Relaxed surfaces of Hg5Ti6Re2Os3 (P-4m2)

Miller indices refer to the conventional cell with roughly a = 3.1 Å, c = 29.9 Å. A slab's termination, or an adsorbate's site, needn't be the most stable one. Unless it was free, the lattice is the bulk crystal's, which may come from another functional.

A (001) slab (5 Hg, 3 Os, 2 Re and 6 Ti atoms), relaxed in r2SCAN+rVV10 with the first 12 atoms held:
16
Lattice="3.0814 0 0 0 3.0814 0 0 0 41.8897" pbc="T T F"
Ti 1.541 1.541 11.998
Re 0 0 13.45
Ti 1.541 1.541 15.032
Os 0 0 16.574
Ti 1.541 1.541 18.102
Os 0 0 19.638
Ti 1.541 1.541 21.174
Os 0 0 22.702
Ti 1.541 1.541 24.244
Re 0 0 25.826
Ti 1.541 1.541 27.277
Hg 0 0 29.336
Hg 0 1.541 7.293
Hg 0 0 10.004
Hg 1.541 0 31.946
Hg 1.541 1.541 34.688

A (001) slab (10 Hg, 6 Os, 4 Re and 12 Ti atoms), relaxed in r2SCAN+rVV10:
32
Lattice="4.3578 0 0 0 4.3578 0 0 0 44.504" pbc="T T F"
Hg 2.179 0 7.333
Hg 1.041 1.138 9.904
Hg 3.316 3.22 9.904
Hg 0 0 12.586
Hg 2.179 2.179 12.586
Ti 2.179 0 14.621
Ti 0 2.179 14.608
Re 0 0 16.066
Re 2.179 2.179 16.066
Ti 2.179 0 17.646
Ti 0 2.179 17.646
Os 0 0 19.189
Os 2.179 2.179 19.189
Ti 2.179 0 20.716
Ti 0 2.179 20.715
Os 0 0 22.252
Os 2.179 2.179 22.252
Ti 2.179 0 23.789
Ti 0 2.179 23.788
Os 0 0 25.315
Os 2.179 2.179 25.315
Ti 2.179 0 26.858
Ti 0 2.179 26.858
Re 0 0 28.438
Re 2.179 2.179 28.438
Ti 2.179 0 29.896
Ti 0 2.179 29.883
Hg 0 0 31.918
Hg 2.179 2.179 31.918
Hg 3.22 1.041 34.6
Hg 1.138 3.316 34.6
Hg 0 2.179 37.171

A (115) slab (30 Hg, 18 Os, 12 Re and 36 Ti atoms), relaxed in r2SCAN+rVV10 with the first 57 atoms held:
96
Lattice="4.3578 0 0 2.1789 31.7328 0 0 0 31.5914" pbc="T T F"
Ti 2.179 5.325 12.15
Ti 4.358 11.806 12.199
Ti 2.179 18.322 12.261
Re 4.358 6.688 12.648
Os 2.179 13.248 12.726
Re 4.358 19.808 12.804
Ti 2.179 8.174 13.191
Ti 4.358 14.691 13.253
Ti 2.179 21.171 13.302
Hg 2.179 2.643 13.489
Hg 5.447 31.57 13.624
Os 4.358 9.623 13.721
Hg 4.358 28.741 13.749
Os 2.179 16.126 13.778
Hg 5.447 25.911 13.875
Hg 4.358 23.105 14.009
Ti 4.358 4.577 14.196
Ti 2.179 11.058 14.245
Ti 4.358 17.574 14.307
Re 2.179 5.94 14.694
Os 4.358 12.5 14.772
Re 2.179 19.06 14.85
Ti 4.358 7.426 15.238
Ti 2.179 13.943 15.3
Ti 4.358 20.423 15.349
Hg 4.358 1.895 15.536
Hg 3.268 30.822 15.67
Os 2.179 8.874 15.767
Os 4.358 15.378 15.824
Hg 2.179 27.993 15.796
Hg 3.268 25.163 15.921
Hg 2.179 22.357 16.056
Ti 2.179 3.829 16.243
Ti 4.358 10.31 16.292
Ti 2.179 16.826 16.354
Re 4.358 5.192 16.741
Os 2.179 11.752 16.819
Re 4.358 18.312 16.897
Ti 2.179 6.678 17.284
Ti 4.358 13.195 17.346
Ti 2.179 19.675 17.395
Hg 2.179 1.147 17.582
Hg 5.447 30.074 17.716
Os 4.358 8.126 17.814
Hg 4.358 27.244 17.842
Os 2.179 14.63 17.871
Hg 5.447 24.415 17.968
Hg 4.358 21.609 18.102
Ti 4.358 3.081 18.289
Ti 2.179 9.562 18.338
Ti 4.358 16.078 18.4
Re 2.179 4.444 18.787
Os 4.358 11.004 18.865
Re 2.179 17.564 18.943
Ti 4.358 5.93 19.33
Ti 2.179 12.447 19.393
Ti 4.358 18.927 19.442
Hg 4.302 5.293 7.303
Hg 0.487 2.385 7.442
Ti 2.167 7.056 8.09
Re 4.357 8.323 8.636
Ti 2.181 9.765 9.132
Hg 2.162 4.319 9.339
Hg 2.818 1.294 9.358
Os 4.358 11.097 9.764
Ti 4.36 6.167 10.064
Ti 2.178 12.599 10.155
Re 2.178 7.496 10.61
Os 4.357 13.972 10.829
Hg 5.093 30.196 10.782
Ti 4.358 8.964 11.151
Ti 2.177 15.466 11.205
Hg 4.328 3.464 11.373
Hg 0.84 0.598 11.503
Os 2.18 10.384 11.705
Hg 2.362 27.851 11.727
Os 4.356 16.877 11.876
Os 2.179 7.373 19.716
Os 4.358 13.867 19.886
Hg 2.252 26.562 19.922
Hg 3.159 23.683 20.101
Hg 2.163 20.763 20.205
Ti 4.356 8.784 20.386
Ti 2.179 15.286 20.44
Os 2.177 10.279 20.762
Re 4.356 16.752 20.984
Ti 4.357 11.649 21.437
Ti 2.182 18.073 21.534
Os 2.178 13.152 21.827
Hg 5.124 22.92 22.115
Hg 4.346 19.91 22.244
Ti 4.359 14.48 22.46
Re 2.176 15.92 22.955
Ti 4.347 17.186 23.509
Hg 2.729 21.868 24.098
Hg 2.12 18.961 24.288

A (112) slab (25 Hg, 15 Os, 10 Re and 30 Ti atoms), relaxed in r2SCAN+rVV10 with the first 30 atoms held:
80
Lattice="4.3578 0 0 0 30.1209 0 0 0 26.1301" pbc="T T F"
Ti 0 15.95 11.131
Os 2.179 17.462 11.352
Ti 0 18.988 11.575
Hg 3.268 26.746 11.609
Hg 0 4.519 11.662
Re 2.179 20.553 11.804
Ti 2.179 6.556 11.96
Ti 0 21.989 12.014
Re 0 7.992 12.17
Hg 2.179 24.026 12.312
Hg 1.089 1.799 12.365
Ti 2.179 9.557 12.399
Os 0 11.083 12.622
Ti 2.179 12.595 12.843
Os 0 14.115 13.065
Hg 0 29.175 13.065
Ti 2.179 15.634 13.287
Os 0 17.146 13.508
Ti 2.179 18.672 13.731
Hg 2.179 4.203 13.818
Hg 1.089 26.431 13.765
Re 0 20.238 13.96
Ti 0 6.24 14.116
Ti 2.179 21.674 14.17
Re 2.179 7.677 14.326
Hg 3.268 1.483 14.521
Hg 0 23.711 14.468
Ti 0 9.242 14.555
Os 2.179 10.768 14.778
Ti 0 12.28 14.999
Hg 4.295 5.398 7.315
Ti 2.182 7.391 7.663
Hg 0.75 2.577 7.901
Re 0.005 8.763 7.928
Ti 2.186 10.287 8.107
Os 0.001 11.724 8.45
Ti 2.179 13.27 8.522
Hg 0.207 29.788 8.7
Os 0 14.751 8.903
Ti 2.178 16.283 8.961
Os 4.357 17.787 9.332
Hg 0.927 26.879 9.341
Ti 2.178 19.268 9.42
Hg 2.151 4.922 9.462
Re 0.004 20.781 9.701
Ti 0.017 6.954 9.754
Ti 2.187 22.174 9.852
Re 2.185 8.366 10.02
Hg 0.062 24.165 10.042
Hg 3.105 2.147 10.172
Ti 0.004 9.925 10.245
Os 2.181 11.427 10.495
Ti 0.001 12.947 10.683
Os 2.179 14.442 10.933
Hg 2.276 29.449 10.875
Os 2.179 13.788 15.197
Hg 2.276 28.902 15.255
Ti 0.001 15.282 15.447
Os 2.181 16.802 15.635
Ti 0.004 18.304 15.885
Hg 3.105 26.083 15.958
Hg 0.062 4.064 16.088
Re 2.185 19.864 16.11
Ti 2.187 6.055 16.278
Re 0.004 7.448 16.429
Ti 0.017 21.275 16.376
Ti 2.178 8.962 16.71
Hg 2.151 23.307 16.668
Hg 0.927 1.35 16.789
Os 4.357 10.443 16.798
Ti 2.178 11.947 17.169
Os 0 13.479 17.227
Hg 0.207 28.562 17.43
Ti 2.179 14.96 17.608
Os 0.001 16.506 17.68
Ti 2.186 17.943 18.023
Re 0.005 19.466 18.202
Hg 0.75 25.653 18.229
Ti 2.182 20.838 18.467
Hg 4.295 22.832 18.815

A (113) slab (25 Hg, 15 Os, 10 Re and 30 Ti atoms), relaxed in r2SCAN+rVV10 with the first 35 atoms held:
80
Lattice="4.3578 0 0 2.1789 30.5124 0 0 0 27.3685" pbc="T T F"
Hg 4.358 24.029 11.505
Hg 4.358 4.15 11.607
Os 2.179 14.089 11.556
Ti 4.358 15.589 11.885
Ti 2.179 6.16 12.048
Hg 1.089 1.387 12.116
Os 2.179 17.082 12.212
Re 4.358 7.578 12.359
Ti 4.358 18.588 12.543
Hg 2.179 29.112 12.62
Ti 2.179 9.123 12.697
Re 2.179 20.134 12.882
Os 4.358 10.63 13.028
Hg 3.268 26.325 13.124
Ti 4.358 21.551 13.193
Ti 2.179 12.122 13.355
Hg 2.179 23.562 13.634
Hg 2.179 3.683 13.735
Os 4.358 13.622 13.684
Ti 2.179 15.123 14.013
Hg 3.268 0.92 14.244
Ti 4.358 5.694 14.176
Os 4.358 16.615 14.341
Re 2.179 7.111 14.487
Ti 2.179 18.122 14.671
Hg 4.358 28.645 14.748
Ti 4.358 8.657 14.826
Re 4.358 19.667 15.01
Os 2.179 10.163 15.156
Ti 2.179 21.085 15.321
Hg 5.447 25.858 15.252
Ti 4.358 11.656 15.484
Os 2.179 13.156 15.813
Hg 4.358 23.095 15.762
Hg 4.358 3.216 15.863
Hg 4.308 5.587 7.197
Hg 0.368 2.785 7.376
Ti 2.168 7.348 7.807
Re 4.352 8.665 8.169
Ti 2.179 10.165 8.462
Hg 0.712 0.202 8.637
Os 4.356 11.561 8.91
Ti 2.177 13.103 9.084
Hg 2.131 4.772 9.343
Os 4.355 14.553 9.57
Ti 2.177 16.076 9.743
Hg 2.984 2.028 9.946
Ti 4.366 6.717 9.889
Re 2.178 8.109 10.242
Os 4.356 17.55 10.22
Hg 4.923 29.346 10.161
Ti 2.177 19.027 10.418
Ti 4.358 9.647 10.579
Re 4.354 20.519 10.808
Hg 5.355 26.591 10.809
Os 2.179 11.123 10.93
Ti 2.168 21.916 11.069
Ti 4.357 12.627 11.222
Ti 4.358 14.619 16.147
Ti 2.168 5.327 16.295
Os 2.181 16.122 16.439
Hg 0.952 0.527 16.503
Re 4.356 6.725 16.558
Ti 4.362 17.599 16.792
Ti 2.177 8.217 16.953
Hg 2.26 28.251 16.998
Os 4.357 9.694 17.147
Re 2.183 19.138 17.126
Ti 4.374 20.534 17.477
Hg 3.091 25.441 17.47
Ti 2.178 11.169 17.626
Os 4.357 12.692 17.799
Hg 2.18 22.511 17.922
Ti 2.178 14.144 18.285
Os 4.358 15.682 18.46
Ti 2.183 17.086 18.904
Re 4.36 18.587 19.187
Ti 2.177 19.927 19.546
Hg 5.025 24.639 19.554
Hg 4.306 21.797 20.086

A (103) slab (20 Hg, 12 Os, 8 Re and 24 Ti atoms), relaxed in r2SCAN+rVV10 with the first 26 atoms held:
64
Lattice="3.0814 0 0 0 31.2048 0 0 0 26.3635" pbc="T T F"
Ti 1.541 18.176 11.094
Hg 0 23.496 11.131
Os 0 13.32 11.201
Hg 1.541 28.923 11.201
Hg 0 3.145 11.271
Ti 1.541 8.464 11.308
Ti 1.541 21.073 11.992
Os 0 16.247 12.108
Ti 1.541 11.397 12.217
Re 0 6.497 12.311
Re 0 19.231 13.034
Ti 1.541 14.331 13.127
Os 0 9.481 13.236
Ti 1.541 4.654 13.352
Hg 0 25.513 13.369
Hg 1.541 30.963 13.447
Ti 1.541 17.263 14.037
Os 0 12.407 14.144
Hg 0 22.583 14.074
Hg 1.541 28.01 14.144
Hg 0 2.232 14.214
Ti 1.541 7.552 14.251
Ti 1.541 20.16 14.935
Os 0 15.334 15.051
Ti 1.541 10.484 15.16
Re 0 5.584 15.254
Hg 0 26.996 7.515
Os 0 11.322 7.561
Hg 1.541 1.434 7.697
Ti 1.541 6.418 7.712
Hg 0 24.11 7.951
Hg 1.541 29.662 8.121
Hg 0 4.012 8.201
Ti 1.541 18.86 8.199
Ti 1.541 9.51 8.315
Os 0 14.344 8.468
Ti 1.541 21.896 9.136
Ti 1.541 12.395 9.23
Os 0 17.201 9.163
Re 0 7.463 9.334
Re 0 20.107 9.999
Ti 1.541 15.252 10.172
Os 0 10.391 10.298
Ti 1.541 5.54 10.419
Hg 0 26.369 10.47
Hg 1.541 0.625 10.587
Ti 1.541 13.432 16.048
Re 0 18.304 15.981
Os 0 8.571 16.241
Ti 1.541 3.642 16.377
Hg 0 24.267 16.518
Hg 1.541 29.938 16.571
Ti 1.541 16.326 16.943
Hg 1.541 26.918 17.004
Os 0 11.482 17.148
Hg 0 1.308 17.203
Ti 1.541 6.54 17.214
Hg 0 21.428 17.281
Re 0 4.63 17.966
Ti 1.541 9.617 17.979
Os 0 14.353 17.971
Ti 1.541 19.062 18.053
Re 0 17.247 18.743
Ti 1.541 12.719 18.947

A (114) slab (25 Hg, 15 Os, 10 Re and 30 Ti atoms), relaxed in r2SCAN+rVV10 with the first 42 atoms held:
80
Lattice="4.3578 0 0 0 31.0522 0 0 0 28.5093" pbc="T T F"
Ti 0 12.217 11.732
Re 0 20.242 11.809
Hg 1.089 0.98 11.851
Ti 2.179 5.747 12.11
Os 2.179 13.691 12.163
Ti 2.179 21.635 12.216
Hg 0 29.218 12.163
Re 0 7.141 12.518
Hg 1.089 26.403 12.475
Ti 0 15.166 12.594
Hg 0 23.611 12.794
Ti 2.179 8.659 12.962
Os 2.179 16.632 13.023
Os 0 10.139 13.395
Ti 0 18.112 13.456
Hg 2.179 3.16 13.624
Ti 2.179 11.606 13.824
Hg 3.268 0.369 13.943
Re 2.179 19.631 13.9
Ti 0 5.136 14.202
Os 0 13.08 14.255
Ti 0 21.024 14.308
Hg 2.179 28.606 14.255
Re 2.179 6.529 14.609
Hg 3.268 25.791 14.567
Ti 2.179 14.554 14.686
Hg 2.179 23 14.885
Ti 0 8.047 15.053
Os 0 16.021 15.115
Os 2.179 9.528 15.486
Ti 2.179 17.501 15.547
Hg 0 2.549 15.715
Ti 0 10.994 15.915
Re 0 19.019 15.991
Hg 1.089 30.809 16.034
Ti 2.179 4.524 16.293
Os 2.179 12.468 16.346
Hg 0 27.994 16.346
Ti 2.179 20.412 16.399
Re 0 5.917 16.7
Hg 1.089 25.179 16.658
Ti 0 13.942 16.777
Hg 4.292 5.37 7.289
Hg 0.657 2.501 7.565
Ti 2.168 7.199 7.955
Re 4.356 8.504 8.415
Ti 2.182 9.983 8.807
Hg 2.159 4.534 9.386
Os 0.001 11.351 9.351
Hg 3.092 1.611 9.646
Ti 2.179 12.878 9.639
Ti 0.011 6.447 9.981
Hg 2.281 29.76 10.043
Os 0 14.291 10.223
Re 2.18 7.809 10.437
Ti 2.178 15.81 10.5
Ti 0.003 9.314 10.876
Os 4.355 17.262 11.077
Os 2.181 10.765 11.334
Ti 2.176 18.74 11.371
Hg 4.342 3.829 11.479
Hg 4.342 22.331 17.03
Ti 2.176 7.419 17.138
Os 2.181 15.395 17.176
Os 4.355 8.897 17.432
Ti 0.003 16.846 17.633
Ti 2.178 10.35 18.01
Re 2.18 18.351 18.073
Os 0 11.869 18.287
Ti 0.011 19.713 18.528
Hg 2.281 27.452 18.466
Ti 2.179 13.281 18.871
Hg 3.092 24.549 18.863
Hg 2.159 21.626 19.123
Os 0.001 14.809 19.159
Ti 2.182 16.177 19.703
Re 4.356 17.656 20.094
Ti 2.168 18.961 20.555
Hg 0.657 23.659 20.945
Hg 4.292 20.789 21.221

A (111) slab (25 Hg, 15 Os, 10 Re and 30 Ti atoms), relaxed in r2SCAN+rVV10 with the first 27 atoms held:
80
Lattice="4.3578 0 0 2.1789 29.8836 0 0 0 25.186" pbc="T T F"
Re 2.179 20.875 10.681
Ti 4.358 22.323 10.787
Hg 2.179 24.376 10.937
Hg 4.358 29.566 11.317
Hg 4.358 4.872 11.696
Ti 2.179 6.925 11.846
Re 4.358 8.373 11.952
Ti 2.179 9.951 12.067
Os 4.358 11.489 12.18
Hg 5.447 26.879 12.213
Ti 2.179 13.013 12.291
Os 4.358 14.545 12.403
Ti 2.179 16.076 12.515
Hg 1.089 2.21 12.594
Os 4.358 17.6 12.627
Ti 2.179 19.138 12.739
Re 4.358 20.716 12.854
Ti 2.179 22.164 12.96
Hg 4.358 24.217 13.11
Hg 2.179 29.407 13.49
Hg 2.179 4.713 13.869
Ti 4.358 6.767 14.019
Re 2.179 8.214 14.125
Ti 4.358 9.792 14.241
Os 2.179 11.33 14.353
Hg 3.268 26.72 14.386
Ti 4.358 12.854 14.464
Hg 4.308 5.402 7.326
Ti 2.189 7.433 7.508
Re 4.365 8.825 7.67
Ti 2.186 10.36 7.737
Ti 2.18 13.366 7.933
Os 4.359 11.82 7.972
Hg 0.804 2.629 8.128
Hg 5.441 26.91 8.055
Os 4.358 14.872 8.204
Ti 2.179 16.403 8.155
Os 4.356 17.93 8.42
Ti 2.176 19.41 8.4
Re 4.358 20.939 8.562
Ti 2.188 22.329 8.603
Hg 4.392 24.274 8.619
Hg 6.445 29.69 8.824
Hg 2.156 5.084 9.493
Ti 4.378 7.155 9.618
Re 2.186 8.585 9.782
Ti 4.363 10.157 9.892
Os 2.181 11.675 10.034
Ti 4.359 13.204 10.111
Hg 3.256 27.057 10.134
Os 2.179 14.714 10.252
Ti 4.358 16.232 10.333
Hg 3.146 2.359 10.396
Os 2.178 17.756 10.477
Ti 4.357 19.286 10.562
Os 2.179 14.374 14.554
Ti 4.359 15.885 14.695
Hg 3.199 2.128 14.781
Os 2.181 17.415 14.774
Ti 4.362 18.934 14.914
Re 2.185 20.507 15.023
Ti 4.381 21.938 15.187
Hg 2.152 24.034 15.298
Hg 4.374 29.292 15.585
Hg 4.419 4.784 16.175
Ti 2.189 6.754 16.203
Re 4.362 8.146 16.244
Ti 2.178 9.675 16.411
Os 4.357 11.156 16.391
Os 4.358 14.216 16.6
Ti 2.179 12.684 16.652
Os 4.358 17.271 16.834
Hg 5.303 26.459 16.808
Ti 2.179 15.723 16.873
Hg 0.922 2.111 17.004
Ti 2.184 18.735 17.068
Re 4.361 20.273 17.133
Ti 2.188 21.668 17.292
Hg 4.297 23.713 17.464
Hg 2.219 29.121 17.669

A (112) slab (25 Hg, 15 Os, 10 Re and 30 Ti atoms), relaxed in r2SCAN+rVV10 with the first 30 atoms held:
80
Lattice="4.3578 0 0 0 30.1209 0 0 0 25.5344" pbc="T T F"
Ti 2.179 15.634 10.833
Os 0 17.146 11.054
Ti 2.179 18.672 11.278
Hg 1.089 26.431 11.311
Hg 2.179 4.203 11.364
Re 0 20.238 11.506
Ti 0 6.24 11.662
Ti 2.179 21.674 11.716
Re 2.179 7.677 11.872
Hg 0 23.711 12.014
Hg 3.268 1.483 12.067
Ti 0 9.242 12.101
Os 2.179 10.768 12.324
Ti 0 12.28 12.545
Os 2.179 13.8 12.767
Hg 2.179 28.86 12.767
Ti 0 15.319 12.989
Os 2.179 16.831 13.21
Ti 0 18.357 13.434
Hg 0 3.888 13.52
Hg 3.268 26.116 13.467
Re 2.179 19.923 13.662
Ti 2.179 5.925 13.818
Ti 0 21.359 13.872
Re 0 7.361 14.028
Hg 1.089 1.168 14.223
Hg 2.179 23.396 14.17
Ti 2.179 8.927 14.257
Os 0 10.453 14.48
Ti 2.179 11.965 14.701
Ti 0.002 7.104 7.383
Re 2.178 8.458 7.66
Hg 3.148 2.278 7.835
Ti 0.003 9.999 7.814
Hg 0.12 24.267 7.789
Os 2.181 11.438 8.148
Ti 0.001 12.972 8.227
Hg 2.3 29.566 8.416
Os 2.179 14.445 8.608
Ti 0 15.972 8.661
Hg 0.015 4.647 9.018
Os 2.179 17.471 9.029
Hg 3.024 26.718 8.975
Ti 0 18.948 9.124
Ti 2.177 6.627 9.441
Re 2.186 20.456 9.397
Ti 0.013 21.86 9.518
Re 0.001 8.053 9.725
Ti 2.18 9.612 9.942
Hg 2.238 23.855 9.858
Hg 1.013 1.832 9.994
Os 0.001 11.119 10.196
Ti 2.179 12.633 10.387
Os 0 14.13 10.638
Hg 0.046 29.114 10.592
Os 0 13.47 14.896
Hg 0.046 28.606 14.942
Ti 2.179 14.966 15.147
Os 0.001 16.48 15.338
Hg 1.013 25.767 15.54
Ti 2.18 17.987 15.592
Hg 2.238 3.744 15.676
Re 0.001 19.546 15.81
Ti 0.013 5.739 16.016
Re 2.186 7.143 16.137
Ti 2.177 20.972 16.093
Ti 0 8.651 16.41
Os 2.179 10.128 16.505
Hg 0.015 22.952 16.517
Hg 3.024 0.881 16.559
Ti 0 11.627 16.873
Os 2.179 13.154 16.927
Hg 2.3 28.154 17.118
Ti 0.001 14.627 17.308
Os 2.181 16.161 17.387
Hg 0.12 3.332 17.745
Ti 0.003 17.6 17.72
Hg 3.148 25.321 17.699
Re 2.178 19.141 17.874
Ti 0.002 20.495 18.151
